Relaxed surfaces of AlSiGaHgAs4 (I-4)

Miller indices refer to the conventional cell with roughly a = 5.7 Å, c = 11.5 Å. A slab's termination, or an adsorbate's site, needn't be the most stable one. Unless it was free, the lattice is the bulk crystal's, which may come from another functional.

A (102) slab (6 Al, 24 As, 6 Ga, 6 Hg and 6 Si atoms), relaxed in r2SCAN with the first 16 atoms held:
48
Lattice="5.723 0 0 0 16.1801 0 0 0 24.4601" pbc="T T F"
As 1.313 8.017 11.149
As 1.548 16.142 11.115
Ga 2.862 2.021 11.186
Al 2.862 6.066 11.186
Hg 2.862 10.111 11.186
As 1.406 12.27 11.157
Si 2.862 14.156 11.186
As 1.455 4.014 11.323
As 4.41 6.028 13.138
As 4.268 2.156 13.179
Si 0 4.042 13.208
Ga 0 8.087 13.208
Al 0 12.132 13.208
As 4.175 14.083 13.172
Hg 0 16.177 13.208
As 4.317 10.08 13.345
As 1.596 4.005 6.685
As 1.117 0.332 6.948
As 1.226 11.98 6.891
As 1.189 8.047 7.133
Hg 2.344 14.24 7.451
Ga 2.51 6.055 7.595
Si 2.416 2.082 7.671
Al 2.464 10.09 7.737
Hg 0.191 4.051 8.984
Ga 0.099 12.173 9.046
As 4.466 10.086 9.103
Al 5.704 16.156 9.134
As 4.225 2.011 9.152
As 4.314 6.143 9.178
Si 5.707 8.079 9.164
As 4.291 14.129 9.253
As 1.376 4.064 15.145
Al 2.854 2.091 15.228
As 1.462 8.156 15.182
As 1.507 12.066 15.202
Si 2.853 10.097 15.269
Ga 2.9 14.076 15.289
As 1.565 16.164 15.34
Hg 3.131 6.099 15.486
Si 5.358 0.062 16.555
Ga 5.357 4.079 16.814
Al 5.294 8.027 16.779
Hg 5.245 12.053 16.931
As 4.22 1.968 17.307
As 3.845 9.91 17.39
As 4.202 14.421 17.363
As 4.412 6.019 17.821

A (100) slab (4 Al, 16 As, 4 Ga, 4 Hg and 4 Si atoms), relaxed in r2SCAN:
32
Lattice="5.723 0 0 0 11.4361 0 0 0 25.5375" pbc="T T F"
As 4.833 2.143 7.136
As 0.82 3.992 7.199
Hg 3.744 7.152 8.236
Ga 2.881 3.063 8.413
Si 5.641 5.529 8.793
Al 5.412 0.702 9.03
As 1.4 7.118 9.779
As 4.189 10.137 9.82
As 1.812 1.367 9.891
As 4.096 4.358 10.091
Ga 0.026 8.726 11.147
Hg 0.076 2.754 11.316
Si 2.973 11.418 11.402
Al 2.74 5.84 11.453
As 4.434 7.161 12.648
As 1.455 10.087 12.617
As 4.151 1.443 12.889
As 1.406 4.369 12.921
Al 0.122 0.122 14.084
Si 5.612 5.7 14.135
Hg 2.785 8.472 14.222
Ga 2.836 3.008 14.391
As 4.489 10.076 15.446
As 1.05 7.085 15.646
As 4.396 4.419 15.717
As 1.462 1.4 15.758
Al 3.172 6.42 16.508
Si 2.944 11.247 16.745
Ga 5.704 8.781 17.124
Hg 4.841 1.434 17.301
As 2.042 9.71 18.339
As 3.751 7.861 18.401

A (102) slab (12 Al, 48 As, 12 Ga, 12 Hg and 12 Si atoms), relaxed in r2SCAN with the first 46 atoms held:
96
Lattice="5.723 0 0 0 32.3602 0 0 0 26.2751" pbc="T T F"
As 4.175 10.035 10.942
As 4.268 14.287 10.949
As 4.175 26.215 10.942
As 4.268 30.467 10.949
Ga 0 4.038 10.978
Al 0 8.083 10.978
Hg 0 12.128 10.978
Si 0 16.173 10.978
Ga 0 20.218 10.978
Al 0 24.263 10.978
Hg 0 28.308 10.978
Si 0 32.353 10.978
As 4.317 6.031 11.115
As 4.317 22.211 11.115
As 1.548 8.045 12.93
As 1.548 24.225 12.93
Hg 2.862 2.014 13.001
As 1.406 4.173 12.972
Si 2.862 6.059 13.001
Ga 2.862 10.104 13.001
Al 2.862 14.149 13.001
As 1.313 16.1 12.964
Hg 2.862 18.194 13.001
As 1.406 20.353 12.972
Si 2.862 22.239 13.001
Ga 2.862 26.284 13.001
Al 2.862 30.329 13.001
As 1.313 32.281 12.964
As 1.455 12.097 13.138
As 1.455 28.277 13.138
Al 0 4.034 15.023
As 4.175 5.986 14.987
Hg 0 8.08 15.023
As 4.268 10.239 14.994
Si 0 12.125 15.023
As 4.41 14.111 14.952
Ga 0 16.17 15.023
Al 0 20.215 15.023
As 4.175 22.166 14.987
Hg 0 24.26 15.023
As 4.268 26.419 14.994
Si 0 28.305 15.023
As 4.41 30.291 14.952
Ga 0 32.35 15.023
As 4.317 1.983 15.16
As 4.317 18.163 15.16
As 4.121 8.459 7.733
As 1.517 11.953 8.617
As 1.468 28.27 8.618
As 0.833 8.278 8.689
As 1.3 4.068 8.85
As 1.147 20.053 8.801
As 1.108 24.551 8.775
As 1.165 0.001 8.928
Hg 2.799 6.269 8.86
As 1.174 16.09 8.942
Si 2.705 9.922 9.06
Hg 2.34 22.269 9.325
Ga 2.456 14.024 9.366
Ga 2.445 30.34 9.394
Al 2.428 2.062 9.531
Al 2.411 18.139 9.548
Si 2.356 26.335 9.481
As 4.437 1.966 10.897
As 4.424 18.146 10.919
As 1.458 0.061 17
As 1.503 3.976 17.025
Al 2.799 10.199 17.028
As 1.403 12.262 17.001
As 1.539 16.138 17.019
As 1.495 20.164 17.021
Al 2.852 26.358 17.042
As 1.371 28.327 16.964
Si 2.849 2.005 17.082
Ga 2.904 5.985 17.1
Si 2.814 18.185 17.083
Ga 2.908 22.165 17.099
As 1.548 8.072 17.159
As 1.561 24.248 17.16
Hg 3.124 30.364 17.301
Hg 3.561 14.174 17.575
Al 5.068 16.337 18.134
Ga 5.053 12.076 18.24
Si 5.352 8.124 18.388
Si 5.355 24.335 18.373
Ga 5.356 28.349 18.632
Al 5.286 32.291 18.594
Hg 5.26 20.169 18.747
Hg 5.253 3.932 18.751
As 4.153 10.003 19.137
As 4.217 26.237 19.123
As 3.83 1.804 19.21
As 4.196 6.306 19.189
As 3.798 18.066 19.236
As 4.189 22.517 19.188
As 4.404 30.283 19.636

A (001) slab (6 Al, 24 As, 6 Ga, 6 Hg and 6 Si atoms), relaxed in r2SCAN with the first 28 atoms held:
48
Lattice="8.0936 0 0 0 8.0936 0 0 0 31.2941" pbc="T T F"
As 6.136 0.1 11.283
As 6.004 3.947 11.283
As 2.089 4.147 11.283
As 1.958 7.993 11.283
Hg 2.023 2.023 12.788
Ga 6.07 2.023 12.788
Ga 2.023 6.07 12.788
Hg 6.07 6.07 12.788
As 4.147 1.958 14.294
As 7.993 2.089 14.294
As 0.1 6.004 14.294
As 3.947 6.136 14.294
Al 0 0 15.647
Si 4.047 0 15.647
Si 0 4.047 15.647
Al 4.047 4.047 15.647
As 2.089 0.1 17.001
As 1.958 3.947 17.001
As 6.136 4.147 17.001
As 6.004 7.993 17.001
Ga 2.023 2.023 18.506
Hg 6.07 2.023 18.506
Hg 2.023 6.07 18.506
Ga 6.07 6.07 18.506
As 0.1 1.958 20.012
As 3.947 2.089 20.012
As 4.147 6.004 20.012
As 7.993 6.136 20.012
Hg 6.07 2.023 8.024
Ga 6.07 6.07 8.316
As 0.434 1.889 8.435
As 3.613 2.158 8.435
As 3.802 5.989 8.491
As 0.245 6.151 8.491
Si 0.031 0.056 9.925
Al 4 0.102 9.885
Al 0.047 3.944 9.885
Si 4.016 3.991 9.925
Al 0.063 4.081 21.397
Si 3.947 4.098 21.366
Si 0.1 8.042 21.366
Al 3.984 8.06 21.397
As 6.182 0.362 22.7
As 5.958 3.685 22.7
As 2.079 4.784 22.806
As 1.968 7.356 22.806
Hg 6.07 6.07 23.346
Ga 6.07 2.023 24.764

A (103) slab (8 Al, 32 As, 8 Ga, 8 Hg and 8 Si atoms), relaxed in r2SCAN with the first 22 atoms held:
64
Lattice="10.7041 0 0 3.0598 11.0295 0 0 0 26.8306" pbc="T T F"
As 3.789 3.525 11.383
As 5.319 9.04 11.383
Hg 5.347 1.486 11.829
Hg 6.877 7.001 11.829
As 7.781 2.321 12.224
As 9.311 7.836 12.224
Si 9.169 0.426 12.622
Si 10.699 5.941 12.622
As 0.706 1.167 12.942
As 2.236 6.682 12.942
Ga 3.817 4.88 13.415
Ga 5.347 10.395 13.415
As 4.52 0.206 13.94
As 6.05 5.72 13.94
Al 7.639 3.82 14.208
Al 9.169 9.335 14.208
As 9.904 4.798 14.555
As 11.434 10.313 14.555
Hg 11.461 2.76 15.002
Hg 12.991 8.274 15.002
As 3.192 3.594 15.396
As 4.722 9.109 15.396
As 4.548 3.535 7.525
Ga 2.149 3.307 7.905
As 9.839 7.67 7.928
As 5.492 8.376 7.851
As 8.207 2.439 7.972
Hg 11.249 5.415 8.068
Al 5.931 1.748 8.489
Al 7.54 7.128 8.513
As 3.593 6.949 8.817
Hg 9.638 0.596 8.927
As 1.548 1.137 8.996
Si 5.971 10.172 9.43
Si 4.614 4.844 9.484
As 8.278 10.778 9.697
As 6.878 5.28 9.896
Ga 9.944 8.89 10.073
Ga 8.518 3.486 10.181
As 10.712 4.53 10.723
As 12.138 9.898 10.761
Al 3.097 8.064 10.993
Al 1.489 2.59 11.05
Si 4.652 1.711 15.756
Si 6.022 7.22 15.826
As 8.279 7.94 16.144
As 6.842 2.542 16.189
Ga 8.389 0.649 16.606
Ga 9.64 5.98 16.676
As 11.981 6.76 16.976
As 10.742 1.281 17.154
Al 3.113 5.181 17.342
Al 4.803 10.488 17.415
As 3.963 0.591 17.771
Hg 8.916 9.737 17.899
As 5.149 6.519 17.959
Si 12.618 8.618 18.095
Si 10.982 3.208 18.359
As 11.234 10.372 18.75
Hg 6.749 3.647 18.755
As 9.242 4.7 18.794
Ga 4.298 2.723 18.991
As 4.098 8.585 18.953
As 2.238 4.013 19.387

A (110) slab (3 Al, 12 As, 3 Ga, 3 Hg and 3 Si atoms), relaxed in r2SCAN with the first 8 atoms held:
24
Lattice="7.0052 0 0 -2.3296 6.6065 0 0 0 24.4229" pbc="T T F"
As 3.5 2.603 11.117
Hg 3.503 0 11.183
Ga -1.165 3.303 11.183
As -1.283 5.743 11.248
As 0.026 2.38 13.106
Si 0 0 13.206
Al 2.338 3.303 13.206
As 2.44 5.79 13.306
As -1.331 6.087 6.895
As 3.194 2.514 7.099
Hg 5.521 3.61 7.544
Ga 3.123 0.165 7.672
Si 2.345 3.278 9.132
As 2.413 5.667 9.054
Al -2.268 6.592 9.089
As 0.106 2.47 9.269
As -1.159 5.839 15.131
Ga 3.508 0.005 15.278
As 3.448 2.473 15.28
Hg -0.974 3.177 15.41
Al 6.691 0.289 16.743
Si 1.964 3.484 16.755
As 2.204 5.753 17.411
As 0.133 2.496 17.794

A (121) slab (5 Al, 20 As, 5 Ga, 5 Hg and 5 Si atoms), relaxed in r2SCAN with the first 14 atoms held:
40
Lattice="7.0052 0 0 0.0081 10.7041 0 0 0 26.2075" pbc="T T F"
Hg 1.173 8.411 11.02
As 2.236 2.247 11.243
Si 7.005 1.53 11.645
As 1.175 6.026 12.065
Ga 5.84 5.353 12.269
As 6.987 10.069 12.637
Al 4.676 9.176 12.893
As 5.958 3.07 13.13
Hg 3.503 2.295 13.518
As 4.573 6.835 13.741
Si 2.338 6.118 14.142
As 3.513 10.614 14.563
Ga 1.173 9.941 14.767
As 2.312 3.953 15.135
As 3.291 8.355 7.233
As 2.547 0.04 7.511
As 1.632 4.536 7.924
Ga 1.48 6.901 7.93
Al 0.405 10.542 8.614
As 6.691 8.279 8.691
Hg 6.283 4.185 8.78
Si 4.468 7.77 9.259
As 5.886 1.544 9.532
Ga 3.503 0.723 9.696
As 4.541 5.518 10.119
Al 2.245 4.57 10.325
As 3.602 9.275 10.791
Al 0.007 3.107 15.342
As 1.217 7.637 15.594
As 6.774 0.734 16.154
Hg 5.642 6.988 16.226
Si 4.54 0.027 16.709
As 5.883 4.417 17.038
Ga 3.477 3.908 17.35
Al 2.814 7.396 17.471
Hg 1.533 1.001 17.912
As 4.726 8.768 18.004
As 3.886 1.636 18.375
Si 6.941 5.657 18.738
As 2.324 5.477 18.868
